Relaxed crystal structures

KBiF6 (Fm-3m), relaxed in r2SCAN:
{"group": "Fm-3m", "cell": {"a": 9.259}, "sites": [["Bi", "4a", 0, 0, 0], ["K", "4b", 0.5, 0.5, 0.5], ["F", "24e", 0.2162, 0, 0]]}

KTaF6 (R-3), relaxed in r2SCAN:
{"group": "R-3", "cell": {"a": 7.447, "c": 7.515}, "sites": [["K", "3a", 0, 0, 0], ["Ta", "3b", 0, 0, 0.5], ["F", "18f", 0.0653, 0.231, 0.6504]]}

KNbF6 (Fm-3m), relaxed in r2SCAN:
{"group": "Fm-3m", "cell": {"a": 9.099}, "sites": [["Nb", "4a", 0, 0, 0], ["K", "4b", 0.5, 0.5, 0.5], ["F", "24e", 0.2093, 0, 0]]}

KF3 (R-3m), relaxed in r2SCAN:
{"group": "R-3m", "cell": {"a": 4.351, "c": 15.587}, "sites": [["K", "3a", 0, 0, 0], ["F", "3b", 0, 0, 0.5], ["F", "6c", 0, 0, 0.3905]]}

CsAlF4 (I41/a), relaxed in r2SCAN:
{"group": "I4_1/a", "origin": 2, "cell": {"a": 5.965, "c": 13.366}, "sites": [["Al", "4a", 0, 0.25, 0.125], ["Cs", "4b", 0, 0.25, 0.625], ["F", "16f", 0.1062, 0.043, 0.1964]]}

KTaF6 (Fm-3m), relaxed in PBE0:
{"group": "Fm-3m", "cell": {"a": 9.158}, "sites": [["Ta", "4a", 0, 0, 0], ["K", "4b", 0.5, 0.5, 0.5], ["F", "24e", 0.2079, 0, 0]]}

KTaF6 (R-3), relaxed in PBE0:
{"group": "R-3", "cell": {"a": 7.634, "c": 7.927}, "sites": [["K", "3a", 0, 0, 0], ["Ta", "3b", 0, 0, 0.5], ["F", "18f", 0.0844, 0.23, 0.6414]]}

KTaF6 (P42/mcm), relaxed in r2SCAN:
{"group": "P4_2/mcm", "cell": {"a": 5.266, "c": 9.672}, "sites": [["Ta", "2a", 0, 0, 0], ["K", "2d", 0.5, 0.5, 0.25], ["F", "4i", 0.2571, 0.2571, 0], ["F", "8o", 0.1821, 0.1821, 0.3618]]}

KTaF6 (Cmme), relaxed in r2SCAN:
{"group": "Cmme", "cell": {"a": 7.32, "b": 11.316, "c": 5.518}, "sites": [["Ta", "4a", 0.25, 0, 0], ["K", "4g", 0, 0.25, 0.4499], ["F", "8m", 0, 0.0698, 0.1451], ["F", "16o", 0.1861, 0.1161, 0.7642]]}
